Relaxed structures from a DFT study of Se on O's site in Ta2O5 (C2/c)

They can include metastable forms and reference structures, such as a clean host or a free molecule. Learned potentials proposed many of the starting structures, and made any amorphous part.

A periodic cell (O49SeTa20), relaxed in r2SCAN:
70
Lattice="6.4114 -7.3006 0.0282 -7.7548 -2.4335 5.341 -5.068 -7.3006 -5.3974" pbc="T T T"
Ta -0.922 -13.289 -4.112
Se -5.406 -7.437 -4.061
Ta -3.464 -5.988 -3.961
Ta -3.659 -10.944 -3.947
O -1.897 -14.885 -3.355
O -1.778 -10.077 -3.383
O 2.112 -11.905 -2.829
O -4.255 -9.576 -2.71
O -7.164 -9.921 -2.647
O -0.745 -12.411 -2.527
O -0.738 -7.571 -2.539
O -3.242 -11.855 -2.026
O 3.118 -9.384 -2.006
O -3.209 -6.953 -1.969
Ta -7.86 -8.485 -1.456
O -6.079 -12.644 -1.365
Ta -1.438 -10.879 -1.431
O 0.348 -10.214 -1.353
Ta -1.412 -6.086 -1.384
Ta -4.296 -13.35 -1.304
Ta 2.123 -10.918 -1.253
Ta 2.092 -6.069 -1.311
O 0.334 -5.315 -1.332
Ta -4.305 -8.434 -1.247
O -6.099 -7.781 -1.219
O -2.472 -14.253 -0.686
O -8.869 -11.84 -0.727
O -2.437 -9.362 -0.676
O 3.88 -6.943 -0.721
O -2.486 -4.562 -0.703
O -4.98 -14.86 -0.187
O -4.937 -9.984 -0.153
O 1.415 -7.564 -0.159
O -4.978 -5.127 -0.166
O 1.408 -2.62 -0.08
O -1.502 -2.289 0.008
O -7.855 -14.331 0.124
O -1.427 -11.872 0.127
O -7.819 -9.49 0.081
O -1.405 -7.02 0.195
O -10.264 -10.033 0.609
O -3.951 -12.52 0.66
O -3.934 -7.636 0.677
O 2.383 -5.199 0.668
O -3.974 -2.779 0.66
Ta -8.513 -10.963 1.225
Ta -8.494 -6.054 1.21
Ta -2.132 -3.681 1.238
O -6.741 -11.696 1.289
O -0.338 -9.255 1.326
Ta -2.101 -8.543 1.273
O -6.739 -6.796 1.334
Ta -4.976 -10.978 1.385
Ta 1.432 -8.514 1.415
Ta -4.971 -6.087 1.405
O -0.353 -4.37 1.353
O -3.15 -10.071 1.991
O -9.462 -7.639 1.983
O -3.123 -5.216 2
O -5.689 -9.467 2.475
O 0.704 -7.036 2.547
O -5.61 -4.61 2.536
O -2.112 -7.577 2.844
O -8.542 -5.094 2.762
O -4.622 -6.961 3.35
O -4.621 -2.082 3.345
Ta -2.789 -10.88 3.927
O -0.984 -10.234 3.874
Ta -2.777 -6.064 3.936
Ta -5.629 -3.604 4.085

A periodic cell (O49SeTa20, charge +2), relaxed in r2SCAN:
70
Lattice="6.4114 -7.3006 0.0282 -7.7548 -2.4335 5.341 -5.068 -7.3006 -5.3974" pbc="T T T"
Se -5.281 -7.549 -4.377
Ta -0.992 -13.301 -4.145
Ta -3.687 -10.945 -3.923
Ta -3.334 -5.91 -3.931
O -1.853 -14.936 -3.39
O -1.761 -10.078 -3.394
O 2.058 -11.973 -2.826
O -4.235 -9.532 -2.733
O -0.738 -12.46 -2.553
O -7.189 -9.976 -2.629
O -0.729 -7.568 -2.522
O -3.239 -11.846 -2.031
O 3.093 -9.446 -2.032
O -3.224 -6.958 -2.015
Ta -1.434 -10.875 -1.482
Ta -7.843 -8.499 -1.475
O -6.035 -7.76 -1.547
O -6.071 -12.666 -1.367
O 0.346 -10.214 -1.366
Ta -4.281 -13.361 -1.309
Ta -1.399 -6.102 -1.347
Ta 2.08 -6.104 -1.32
O 0.333 -5.33 -1.308
Ta 2.072 -11.003 -1.218
Ta -4.277 -8.442 -1.221
O -2.437 -14.247 -0.686
O -8.905 -11.819 -0.74
O -2.419 -9.377 -0.665
O 3.868 -6.969 -0.724
O -2.502 -4.595 -0.694
O -4.951 -14.868 -0.183
O -4.978 -9.979 -0.187
O 1.399 -7.594 -0.151
O -5.012 -5.166 -0.148
O 1.418 -2.656 -0.077
O -1.581 -2.297 0.01
O -7.844 -14.365 0.123
O -1.38 -11.86 0.101
O -7.768 -9.464 0.082
O -1.402 -7.048 0.221
O -10.228 -10.014 0.631
O -3.926 -12.513 0.662
O -3.958 -7.64 0.68
O 2.387 -5.221 0.68
O -4.007 -2.821 0.657
O -6.752 -11.726 1.25
Ta -8.502 -10.943 1.24
Ta -8.439 -5.995 1.167
Ta -5.009 -10.99 1.339
Ta -2.096 -8.568 1.281
O -6.732 -6.824 1.314
Ta -2.158 -3.713 1.252
Ta 1.426 -8.543 1.421
O -0.367 -4.377 1.35
O -0.353 -9.298 1.461
Ta -4.973 -6.108 1.453
O -3.165 -10.082 1.981
O -9.413 -7.585 2.012
O -3.16 -5.235 2.023
O -5.695 -9.503 2.467
O 0.745 -7.037 2.541
O -5.677 -4.574 2.566
O -8.418 -5.013 2.749
O -2.135 -7.593 2.858
O -4.649 -6.968 3.365
O -4.619 -2.082 3.374
Ta -2.956 -10.997 3.861
Ta -2.758 -6.097 3.94
Ta -5.568 -3.645 4.141
O -7.546 -2.864 4.497

A periodic cell (O49SeTa20, charge +4), relaxed in r2SCAN:
70
Lattice="6.4114 -7.3006 0.0282 -7.7548 -2.4335 5.341 -5.068 -7.3006 -5.3974" pbc="T T T"
Ta -1.103 -13.419 -4.449
Ta -3.69 -10.864 -3.951
Ta -3.307 -6.025 -4.041
O -1.744 -14.941 -3.398
O -1.785 -10.115 -3.406
O -4.31 -9.406 -2.884
O 2.018 -11.91 -2.837
O -0.781 -12.432 -2.695
O -7.175 -10.044 -2.582
O -0.875 -7.594 -2.555
Se -5.618 -5.959 -2.407
O -3.23 -11.815 -2.053
O 3.146 -9.416 -2.042
O -3.406 -6.931 -2.045
Ta -1.474 -10.818 -1.476
Ta -7.931 -8.6 -1.489
O -6.061 -12.662 -1.356
O 0.354 -10.264 -1.395
O -6.102 -7.904 -1.368
Ta -1.483 -6.117 -1.381
Ta 1.992 -6.081 -1.424
O 0.26 -5.352 -1.415
Ta -4.28 -13.329 -1.301
Ta -4.309 -8.592 -1.195
Ta 2.16 -10.792 -1.101
O 3.951 -7.001 -0.764
O -2.44 -14.273 -0.718
O -8.876 -11.859 -0.704
O -2.439 -9.364 -0.703
O -2.471 -4.52 -0.722
O -4.977 -14.9 -0.229
O -4.965 -10.113 -0.232
O 1.466 -7.55 -0.185
O 1.414 -2.715 -0.175
O -4.897 -5.069 -0.084
O -1.367 -11.902 0.04
O -7.76 -14.448 0.105
O -7.877 -9.491 0.122
O -1.441 -2.184 0.116
O -1.448 -7.034 0.182
O -3.914 -12.55 0.628
O -10.381 -10.099 0.613
O 2.377 -5.207 0.632
O -3.945 -7.685 0.65
O -3.947 -2.739 0.661
Ta -8.389 -6.056 1.101
Ta -8.471 -11.007 1.213
O -6.735 -11.744 1.317
O -0.339 -9.258 1.311
Ta -2.12 -8.548 1.313
O -6.683 -6.846 1.27
Ta -2.069 -3.703 1.252
Ta -4.952 -11.047 1.379
Ta 1.379 -8.478 1.423
Ta -4.911 -6.104 1.444
O -0.322 -4.419 1.354
O -9.509 -7.632 1.901
O -3.138 -10.113 1.959
O -3.097 -5.238 2.02
O -5.698 -9.501 2.397
O 0.784 -7.002 2.515
O -5.652 -4.616 2.504
O -8.476 -5.163 2.733
O -2.1 -7.59 2.86
O -4.638 -2.092 3.313
O -4.627 -6.995 3.36
Ta -2.707 -11.022 3.87
Ta -2.753 -6.079 3.959
O -1 -10.211 4.064
Ta -5.644 -3.667 4.066

A periodic cell (O49SeTa20, charge -1, atomic moments summing to 0.8 μB), relaxed in r2SCAN:
70
Lattice="6.4114 -7.3006 0.0282 -7.7548 -2.4335 5.341 -5.068 -7.3006 -5.3974" pbc="T T T"
Ta -0.876 -13.301 -4.114
Se -5.419 -7.488 -4.043
Ta -3.506 -5.994 -3.955
Ta -3.648 -10.967 -3.943
O -1.912 -14.897 -3.356
O -1.782 -10.081 -3.39
O 2.119 -11.89 -2.823
O -7.162 -9.929 -2.651
O -4.253 -9.603 -2.699
O -0.735 -12.417 -2.522
O -0.733 -7.576 -2.541
O -3.241 -11.873 -2.018
O 3.117 -9.377 -2.003
O -3.21 -6.957 -1.975
Ta -7.856 -8.487 -1.475
O -6.076 -12.632 -1.369
Ta -1.439 -10.891 -1.439
O 0.339 -10.212 -1.354
Ta -1.413 -6.086 -1.406
Ta -4.305 -13.367 -1.297
Ta 2.095 -6.07 -1.294
O 0.338 -5.311 -1.34
Ta 2.116 -10.919 -1.242
Ta -4.306 -8.444 -1.248
O -6.099 -7.785 -1.21
O -2.475 -14.26 -0.689
O -8.867 -11.838 -0.738
O -2.436 -9.364 -0.679
O 3.89 -6.943 -0.72
O -2.486 -4.575 -0.704
O -4.995 -14.866 -0.193
O 1.412 -7.569 -0.161
O -4.982 -5.12 -0.157
O -4.937 -9.984 -0.142
O 1.408 -2.631 -0.073
O -1.5 -2.303 -0.006
O -7.85 -14.321 0.119
O -1.436 -11.879 0.126
O -7.816 -9.495 0.069
O -1.4 -7.025 0.178
O -10.253 -10.045 0.607
O -3.958 -12.524 0.664
O -3.932 -7.635 0.672
O 2.395 -5.214 0.675
O -3.97 -2.78 0.672
Ta -8.519 -10.958 1.212
Ta -8.503 -6.067 1.207
Ta -2.132 -3.688 1.225
O -6.743 -11.696 1.283
O -0.338 -9.261 1.335
Ta -2.095 -8.543 1.259
O -6.738 -6.799 1.327
O -0.352 -4.374 1.349
Ta -4.979 -10.984 1.395
Ta 1.439 -8.515 1.421
Ta -4.976 -6.088 1.415
O -3.147 -10.071 1.985
O -9.469 -7.638 1.982
O -3.118 -5.222 1.993
O -5.685 -9.469 2.486
O 0.692 -7.035 2.544
O -5.609 -4.619 2.549
O -2.111 -7.575 2.832
O -8.536 -5.097 2.755
O -4.627 -2.085 3.346
O -4.619 -6.967 3.353
Ta -2.789 -10.886 3.917
O -0.987 -10.238 3.879
Ta -2.773 -6.065 3.93
Ta -5.63 -3.606 4.107

A periodic cell (O49SeTa20, charge +1, atomic moments summing to 0.7 μB), relaxed in r2SCAN:
70
Lattice="6.4114 -7.3006 0.0282 -7.7548 -2.4335 5.341 -5.068 -7.3006 -5.3974" pbc="T T T"
Ta -0.995 -13.251 -4.119
Se -5.401 -7.471 -4.073
Ta -3.392 -5.942 -3.956
Ta -3.681 -10.918 -3.932
O -1.885 -14.888 -3.363
O -1.775 -10.075 -3.382
O 2.092 -11.929 -2.831
O -7.168 -9.931 -2.652
O -4.253 -9.534 -2.71
O -0.743 -12.43 -2.521
O -0.743 -7.569 -2.54
O -3.245 -11.841 -2.028
O 3.111 -9.41 -2.026
O -3.222 -6.955 -1.982
Ta -7.857 -8.491 -1.469
O -6.078 -12.648 -1.362
Ta -1.433 -10.867 -1.445
O 0.349 -10.211 -1.356
O -6.058 -7.765 -1.386
Ta -1.408 -6.096 -1.37
Ta -4.293 -13.347 -1.313
Ta 2.091 -6.082 -1.322
O 0.336 -5.329 -1.336
Ta 2.112 -10.939 -1.247
Ta -4.274 -8.444 -1.195
O -2.464 -14.252 -0.693
O -8.886 -11.831 -0.725
O -2.426 -9.364 -0.664
O 3.892 -6.953 -0.708
O -2.483 -4.567 -0.704
O -4.98 -14.872 -0.195
O -4.957 -9.985 -0.155
O 1.415 -7.569 -0.161
O -4.978 -5.134 -0.157
O 1.405 -2.614 -0.072
O -1.512 -2.272 0.007
O -7.85 -14.341 0.132
O -1.409 -11.863 0.118
O -7.798 -9.472 0.078
O -1.403 -7.03 0.207
O -10.263 -10.02 0.611
O -3.944 -12.526 0.653
O -3.937 -7.634 0.695
O 2.363 -5.191 0.668
O -3.978 -2.784 0.652
Ta -8.512 -10.956 1.221
Ta -8.463 -6.035 1.181
Ta -2.14 -3.683 1.233
O -6.751 -11.706 1.276
Ta -2.09 -8.545 1.295
O -6.726 -6.814 1.306
Ta -4.988 -10.998 1.376
O -0.336 -9.27 1.374
Ta 1.433 -8.52 1.412
Ta -4.969 -6.08 1.425
O -0.359 -4.367 1.353
O -3.152 -10.076 1.978
O -9.443 -7.624 1.988
O -3.134 -5.212 2.014
O -5.684 -9.483 2.47
O 0.718 -7.032 2.54
O -5.647 -4.596 2.546
O -8.508 -5.089 2.746
O -2.115 -7.576 2.861
O -4.613 -2.08 3.349
O -4.628 -6.959 3.359
Ta -2.826 -10.915 3.887
Ta -2.777 -6.06 3.944
O -1.03 -10.215 4.036
Ta -5.633 -3.599 4.095

A periodic cell (O49SeTa20, charge +3, atomic moments summing to 0.8 μB), relaxed in r2SCAN:
70
Lattice="6.4114 -7.3006 0.0282 -7.7548 -2.4335 5.341 -5.068 -7.3006 -5.3974" pbc="T T T"
Se -5.273 -7.503 -4.489
Ta -1.09 -13.299 -4.148
Ta -3.729 -10.905 -3.922
Ta -3.227 -5.919 -3.908
O -1.835 -14.958 -3.387
O -1.79 -10.062 -3.394
O 2.053 -12.032 -2.828
O -4.319 -9.412 -2.838
O -0.781 -12.463 -2.56
O -7.195 -9.986 -2.595
O -0.728 -7.555 -2.509
O -3.28 -11.805 -2.038
O 3.085 -9.471 -2.023
O -3.212 -6.947 -2.011
Ta -1.445 -10.863 -1.506
Ta -7.842 -8.496 -1.456
O -6.048 -7.741 -1.501
O -6.067 -12.691 -1.354
O 0.342 -10.225 -1.391
Ta -4.273 -13.371 -1.301
Ta -1.382 -6.088 -1.31
Ta 2.067 -6.125 -1.344
O 0.34 -5.319 -1.303
Ta 2.046 -11.059 -1.226
Ta -4.29 -8.416 -1.225
O -2.425 -14.232 -0.677
O -8.891 -11.846 -0.732
O -2.439 -9.369 -0.687
O 3.846 -6.983 -0.73
O -2.474 -4.557 -0.689
O -4.925 -14.877 -0.152
O -4.977 -9.995 -0.239
O 1.4 -7.59 -0.143
O -5.001 -5.189 -0.145
O 1.393 -2.651 -0.1
O -7.813 -14.438 0.127
O -1.37 -11.825 0.104
O -7.777 -9.467 0.101
O -1.508 -2.191 0.114
O -1.399 -7.048 0.242
O -10.223 -10.032 0.638
O -3.994 -2.823 0.646
O -3.913 -12.507 0.665
O -3.957 -7.653 0.674
O 2.353 -5.195 0.673
O -6.745 -11.744 1.248
Ta -8.405 -5.95 1.16
Ta -5.009 -10.987 1.295
Ta -8.481 -10.941 1.262
Ta -2.099 -8.586 1.272
O -6.722 -6.821 1.324
O -0.384 -4.372 1.35
Ta -2.177 -3.7 1.273
O -0.355 -9.314 1.44
Ta 1.415 -8.562 1.421
Ta -4.96 -6.126 1.475
O -3.173 -10.093 1.983
O -9.376 -7.554 2.024
O -3.145 -5.243 2.038
O -5.7 -9.516 2.441
O 0.766 -7.048 2.55
O -5.661 -4.575 2.55
O -8.408 -5.01 2.776
O -2.128 -7.619 2.856
O -4.642 -6.987 3.366
O -4.622 -2.085 3.376
Ta -3.029 -11.039 3.846
Ta -2.738 -6.142 3.953
Ta -5.514 -3.678 4.137
O -7.554 -2.836 4.499

A periodic cell (O49SeTa20, charge +6), relaxed in r2SCAN:
70
Lattice="6.4114 -7.3006 0.0282 -7.7548 -2.4335 5.341 -5.068 -7.3006 -5.3974" pbc="T T T"
Ta -1.091 -13.177 -4.174
Ta -3.712 -10.922 -3.95
Ta -3.279 -5.914 -3.92
Se -6.006 -8.531 -3.615
O -1.685 -14.933 -3.414
O -1.885 -10.041 -3.368
O -4.476 -9.263 -3.01
O 1.998 -12.02 -2.848
O -6.982 -9.772 -2.816
O -0.832 -12.443 -2.515
O -0.748 -7.599 -2.542
O -3.343 -11.73 -2.04
O 3.138 -9.416 -2.024
O -3.264 -6.944 -2.039
O -6.057 -7.846 -1.561
Ta -1.469 -10.874 -1.472
O -6.091 -12.646 -1.38
O 0.311 -10.193 -1.414
Ta -1.332 -6.158 -1.421
Ta 2.102 -6.116 -1.378
O 0.369 -5.342 -1.37
Ta -4.332 -13.335 -1.302
Ta 2.042 -10.935 -1.325
Ta -7.981 -8.441 -1.333
Ta -4.223 -8.369 -1.024
O -2.392 -4.508 -0.755
O -2.42 -14.183 -0.653
O -8.879 -11.856 -0.681
O -2.474 -9.318 -0.71
O 3.96 -6.952 -0.63
O -4.931 -14.868 -0.182
O -4.966 -9.999 -0.229
O 1.471 -7.559 -0.16
O -4.889 -5.084 -0.115
O 1.419 -2.673 -0.133
O -7.824 -9.466 0.15
O -7.714 -14.431 0.18
O -1.406 -11.745 0.181
O -1.408 -6.99 0.214
O -1.291 -2.078 0.258
O -3.924 -12.507 0.649
O -10.371 -10.048 0.638
O -3.869 -2.768 0.612
O -3.962 -7.598 0.697
O 2.357 -5.163 0.672
Ta -2.238 -3.907 1.067
Ta -8.514 -11.017 1.207
O -6.745 -6.798 1.247
Ta -8.44 -5.902 1.198
O -6.762 -11.748 1.272
Ta -5.017 -11.007 1.33
Ta -2.011 -8.507 1.3
O -0.395 -4.337 1.343
O -0.28 -9.257 1.372
Ta 1.479 -8.533 1.395
Ta -5.046 -6.021 1.485
O -3.112 -10.058 1.99
O -9.435 -7.589 1.957
O -3.118 -5.204 2.092
O -5.655 -9.49 2.414
O -5.668 -4.541 2.541
O 0.893 -7.036 2.55
O -2.086 -7.569 2.862
O -8.491 -5.13 2.874
O -4.61 -6.965 3.364
O -4.497 -2.105 3.354
Ta -2.813 -10.845 3.773
Ta -2.772 -6.102 4.003
O -1.049 -10.189 4.102
Ta -5.675 -3.6 4.146

A periodic cell (O49SeTa20, charge +5, atomic moments summing to 0.7 μB), relaxed in r2SCAN:
70
Lattice="6.4114 -7.3006 0.0282 -7.7548 -2.4335 5.341 -5.068 -7.3006 -5.3974" pbc="T T T"
Se -5.071 -8.292 -4.644
Ta -1.034 -13.297 -4.135
Ta -3.705 -11.011 -3.862
Ta -3.276 -5.847 -3.868
O -1.765 -14.96 -3.372
O -1.836 -10.05 -3.356
O -4.413 -9.395 -2.888
O 1.997 -11.98 -2.819
O -7.195 -9.992 -2.563
O -0.798 -12.435 -2.541
O -0.786 -7.518 -2.52
O -3.302 -11.784 -2.011
O 3.105 -9.433 -2.012
O -3.276 -6.912 -2.021
Ta -1.419 -10.838 -1.491
O 0.353 -10.188 -1.351
Ta -7.832 -8.477 -1.449
O -6.056 -7.743 -1.417
Ta -4.296 -13.389 -1.279
O -6.078 -12.68 -1.344
Ta 2.103 -6.144 -1.342
Ta -1.359 -6.023 -1.337
O 0.379 -5.321 -1.314
Ta 2.06 -11.021 -1.2
Ta -4.285 -8.404 -1.204
O -2.432 -14.209 -0.676
O -8.926 -11.866 -0.71
O -2.455 -9.339 -0.699
O 3.929 -6.973 -0.679
O -2.421 -4.465 -0.686
O -5.007 -10.001 -0.253
O -4.956 -14.885 -0.163
O 1.441 -7.581 -0.156
O -4.946 -5.16 -0.116
O 1.398 -2.667 -0.04
O -1.375 -11.773 0.145
O -7.944 -9.458 0.114
O -7.731 -14.477 0.158
O -1.393 -6.983 0.226
O -1.375 -1.98 0.254
O -3.907 -2.774 0.645
O -3.938 -12.5 0.669
O -10.478 -10.046 0.687
O -3.952 -7.658 0.668
O 2.411 -5.218 0.708
Ta -8.405 -5.928 1.124
Ta -2.048 -8.51 1.229
O -6.824 -11.72 1.258
Ta -5.079 -11.007 1.263
Ta -8.557 -10.933 1.266
O -6.737 -6.842 1.291
O -0.395 -4.345 1.34
Ta -2.226 -3.745 1.33
O -0.325 -9.281 1.395
Ta 1.435 -8.525 1.426
Ta -4.987 -6.162 1.472
O -3.141 -10.074 1.954
O -9.423 -7.545 1.998
O -3.142 -5.246 2.069
O -5.658 -9.517 2.436
O 0.802 -7.018 2.529
O -5.69 -4.605 2.512
O -2.116 -7.607 2.848
O -8.464 -5.1 2.809
O -4.631 -2.092 3.348
O -4.623 -6.988 3.372
Ta -3.003 -10.943 3.661
Ta -2.736 -6.163 3.99
Ta -5.497 -3.674 4.055
O -7.5 -2.99 4.307

A periodic cell (O49SeTa20), relaxed in r2SCAN:
70
Lattice="6.4114 -7.3006 0.0282 -7.7548 -2.4335 5.341 -5.068 -7.3006 -5.3974" pbc="T T T"
Ta -0.781 -13.405 -4.104
O -5.384 -6.744 -3.98
Ta -3.593 -6.058 -3.986
Ta -3.652 -10.958 -3.919
O -1.79 -14.97 -3.397
O -1.779 -10.057 -3.372
O 2.229 -11.735 -2.963
O -4.256 -9.433 -2.807
O -0.848 -12.397 -2.575
O -7.281 -10.078 -2.608
O -0.709 -7.543 -2.541
O -3.191 -6.953 -2.086
O -3.287 -11.792 -2.003
O 3.183 -9.27 -2.011
Ta -7.921 -8.552 -1.476
O -6.139 -7.996 -1.48
O -6.042 -12.647 -1.353
Ta -1.443 -10.873 -1.424
Ta 2.165 -10.775 -1.376
O 0.342 -10.162 -1.392
Ta -1.42 -6.044 -1.444
Ta -4.267 -13.361 -1.284
Ta -4.286 -8.401 -1.261
O 0.353 -5.349 -1.286
Ta 2.103 -6.107 -1.2
O -2.476 -4.492 -0.755
O -2.43 -14.241 -0.696
O -8.848 -11.827 -0.713
O -2.44 -9.346 -0.702
O 3.975 -6.943 -0.64
Se -5.289 -5.583 -0.619
O -4.935 -14.898 -0.226
O -4.931 -9.979 -0.204
O 1.448 -7.62 -0.152
O 1.437 -2.705 -0.112
O -7.826 -14.321 0.145
O -1.483 -11.859 0.149
O -7.868 -9.472 0.114
O -1.472 -6.998 0.139
O -1.467 -2.164 0.14
O -10.345 -10.074 0.636
O -3.996 -2.829 0.613
O -3.96 -12.501 0.664
O 2.44 -5.212 0.727
O -3.94 -7.769 0.785
Ta -8.495 -10.967 1.249
Ta -8.513 -6.078 1.239
Ta -2.156 -3.711 1.221
O -6.707 -11.637 1.32
O -0.324 -9.265 1.327
Ta -2.099 -8.512 1.278
Ta -4.928 -10.907 1.362
Ta 1.43 -8.563 1.442
O -0.352 -4.361 1.351
O -6.799 -6.872 1.495
Ta -4.986 -6.222 1.597
O -9.514 -7.64 1.946
O -3.086 -10.071 1.996
O -3.15 -5.265 1.979
O -5.611 -9.426 2.521
O 0.792 -7.024 2.53
O -5.627 -4.637 2.559
O -8.526 -5.112 2.811
O -2.063 -7.559 2.853
O -4.662 -2.109 3.329
O -4.579 -7 3.463
Ta -2.739 -10.903 3.961
Ta -2.738 -6.063 3.98
O -0.972 -10.196 4.06
Ta -5.634 -3.657 4.137

A periodic cell (O49SeTa20, charge +2), relaxed in r2SCAN:
70
Lattice="6.4114 -7.3006 0.0282 -7.7548 -2.4335 5.341 -5.068 -7.3006 -5.3974" pbc="T T T"
Ta -0.777 -13.42 -4.138
Ta -3.697 -11.027 -3.982
O -5.393 -6.802 -4.049
Ta -3.641 -6.094 -3.972
O -1.793 -14.973 -3.39
O -1.75 -10.059 -3.402
O 2.182 -11.79 -2.895
O -4.25 -9.484 -2.88
O -0.808 -12.397 -2.615
O -7.242 -10.066 -2.605
O -0.801 -7.541 -2.529
O -3.245 -11.791 -2.022
O 3.187 -9.266 -2.04
O -3.323 -6.913 -2.017
Ta -1.443 -10.805 -1.594
O 0.327 -10.105 -1.452
Ta -7.865 -8.535 -1.502
O -6.077 -7.927 -1.481
Ta 2.156 -10.732 -1.382
Ta -1.454 -6.059 -1.419
Ta -4.231 -13.364 -1.284
O -6.003 -12.622 -1.313
Ta -4.28 -8.516 -1.324
O 0.317 -5.368 -1.265
Ta 2.057 -6.176 -1.161
O -2.39 -14.229 -0.699
O -8.831 -11.805 -0.692
O -2.443 -9.408 -0.67
O 3.955 -6.966 -0.65
O -2.64 -4.565 -0.711
Se -5.662 -5.38 -0.46
O -4.903 -14.834 -0.158
O -4.956 -9.991 -0.217
O 1.416 -7.67 -0.152
O 1.448 -2.727 -0.128
O -0.945 -12.012 0.005
O -7.809 -14.328 0.147
O -7.835 -9.431 0.119
O -1.479 -2.227 0.087
O -1.466 -7.013 0.152
O -3.777 -12.402 0.624
O -4.008 -2.817 0.628
O -10.347 -10.061 0.655
O -3.978 -7.636 0.67
O 2.431 -5.258 0.721
Ta -8.472 -10.912 1.213
Ta -8.535 -6.138 1.248
Ta -2.198 -3.719 1.228
O -6.691 -11.619 1.333
Ta -2.088 -8.497 1.286
O -0.392 -4.402 1.314
Ta -4.921 -10.879 1.375
O -0.345 -9.26 1.373
Ta 1.425 -8.58 1.486
O -6.778 -6.893 1.525
Ta -4.976 -6.345 1.767
O -3.105 -10.024 1.994
O -9.511 -7.614 1.985
O -3.183 -5.264 2.016
O -5.61 -9.386 2.494
O 0.787 -7.014 2.536
O -5.637 -4.649 2.572
O -8.496 -5.06 2.738
O -2.105 -7.527 2.85
O -4.633 -2.101 3.347
O -4.612 -6.998 3.554
Ta -2.718 -10.901 3.954
Ta -2.688 -6.028 4.014
O -0.962 -10.188 4.076
Ta -5.627 -3.664 4.13

A periodic cell (O49SeTa20, charge +4), relaxed in r2SCAN:
70
Lattice="6.4114 -7.3006 0.0282 -7.7548 -2.4335 5.341 -5.068 -7.3006 -5.3974" pbc="T T T"
Ta -0.684 -13.431 -4.112
Ta -3.615 -10.924 -3.966
O -5.356 -6.838 -4.038
Ta -3.615 -6.019 -4.001
O -1.775 -14.916 -3.375
O -1.779 -10.053 -3.39
O -4.355 -9.474 -2.892
O 2.082 -11.92 -2.724
O -0.734 -12.426 -2.567
O -7.102 -9.897 -2.601
O -0.752 -7.499 -2.621
O -3.281 -11.814 -2.05
O 3.094 -9.287 -2.056
O -3.24 -6.948 -2.087
Ta -1.399 -10.96 -1.477
Ta -7.799 -8.417 -1.458
Ta -1.407 -6.023 -1.48
Ta -4.342 -13.348 -1.394
O -6.146 -12.646 -1.442
Ta -4.2 -8.437 -1.394
Ta 2.233 -10.784 -1.279
O -6.002 -7.696 -1.275
O 0.352 -5.321 -1.302
O 0.387 -10.318 -1.248
Ta 2.03 -6.162 -0.923
O -8.894 -11.847 -0.774
O -2.521 -14.222 -0.745
O -2.503 -9.437 -0.725
O -2.54 -4.541 -0.673
O 3.941 -6.975 -0.633
O -5.007 -14.779 -0.18
O 1.445 -2.705 -0.185
O 1.39 -7.722 -0.147
O -7.879 -14.361 0.046
O -1.329 -7.071 0.041
O -1.391 -2.133 0.044
O -1.375 -11.925 0.117
O -7.84 -9.468 0.059
O -5.101 -9.561 0.172
O -3.759 -7.53 0.488
O -3.994 -12.407 0.564
O -10.359 -10.038 0.58
O -3.884 -2.737 0.645
O 2.459 -5.221 0.727
Ta -8.515 -10.946 1.184
Ta -1.98 -8.524 1.157
O -7.019 -7.05 1.241
Ta -8.624 -6.029 1.155
Se -4.824 -5.206 1.151
Ta -1.984 -3.517 1.212
O -6.73 -11.655 1.292
O -0.3 -4.391 1.319
Ta -4.969 -11.004 1.407
O -0.285 -9.323 1.358
Ta 1.469 -8.599 1.543
Ta -5.355 -7.828 1.503
O -3.221 -5.069 1.922
O -3.17 -9.97 1.995
O -9.608 -7.576 1.965
O -5.707 -4.39 2.39
O 0.721 -7.026 2.459
O -5.744 -9.411 2.587
O -2.114 -7.514 2.703
O -8.578 -5.053 2.726
O -4.692 -7.191 3.235
O -4.57 -2.067 3.36
Ta -2.684 -10.807 3.864
Ta -2.807 -6.112 3.879
O -0.948 -10.139 4.032
Ta -5.599 -3.612 4.152

A periodic cell (O49SeTa20, charge +1, atomic moments summing to 0.7 μB), relaxed in r2SCAN:
70
Lattice="6.4114 -7.3006 0.0282 -7.7548 -2.4335 5.341 -5.068 -7.3006 -5.3974" pbc="T T T"
Ta -0.772 -13.42 -4.111
Ta -3.649 -11.001 -3.962
O -5.383 -6.764 -4.001
Ta -3.608 -6.055 -3.98
O -1.79 -14.972 -3.392
O -1.78 -10.071 -3.391
O 2.222 -11.734 -2.942
O -4.257 -9.461 -2.869
O -0.827 -12.402 -2.584
O -7.257 -10.068 -2.607
O -0.785 -7.551 -2.528
O -3.275 -11.796 -2.016
O 3.199 -9.24 -2.024
O -3.293 -6.913 -2.022
Ta -1.444 -10.878 -1.458
Ta -7.888 -8.549 -1.475
O -6.099 -7.97 -1.463
Ta 2.174 -10.723 -1.384
O 0.34 -10.156 -1.402
Ta -1.432 -6.04 -1.437
Ta -4.247 -13.367 -1.288
O -6.02 -12.63 -1.329
Ta -4.272 -8.5 -1.31
O 0.343 -5.359 -1.286
Ta 2.081 -6.16 -1.18
O -2.423 -14.248 -0.7
O -8.844 -11.823 -0.704
O -2.443 -9.363 -0.701
O -2.528 -4.502 -0.744
O 3.971 -6.949 -0.644
Se -5.344 -5.515 -0.589
O -4.933 -14.878 -0.208
O -4.938 -10.005 -0.218
O 1.432 -7.654 -0.156
O 1.445 -2.727 -0.138
O -7.817 -14.326 0.15
O -1.378 -11.905 0.108
O -7.861 -9.47 0.119
O -1.469 -6.992 0.143
O -1.465 -2.177 0.122
O -10.356 -10.071 0.645
O -3.997 -2.822 0.616
O -3.915 -12.478 0.662
O -3.962 -7.695 0.725
O 2.442 -5.244 0.719
Ta -8.502 -10.964 1.246
Ta -8.527 -6.077 1.235
Ta -2.16 -3.711 1.224
O -6.708 -11.627 1.345
O -0.338 -9.253 1.343
Ta -2.102 -8.494 1.272
O -0.36 -4.377 1.333
Ta -4.929 -10.902 1.369
Ta 1.427 -8.577 1.468
O -6.78 -6.855 1.482
Ta -4.983 -6.278 1.721
O -3.096 -10.042 1.987
O -9.512 -7.634 1.956
O -3.161 -5.258 2
O -5.617 -9.405 2.502
O 0.787 -7.02 2.527
O -5.634 -4.627 2.548
O -2.084 -7.541 2.849
O -8.515 -5.093 2.79
O -4.644 -2.108 3.335
O -4.589 -7.007 3.502
Ta -2.72 -10.893 3.96
Ta -2.701 -6.047 4.002
O -0.957 -10.184 4.064
Ta -5.628 -3.657 4.142
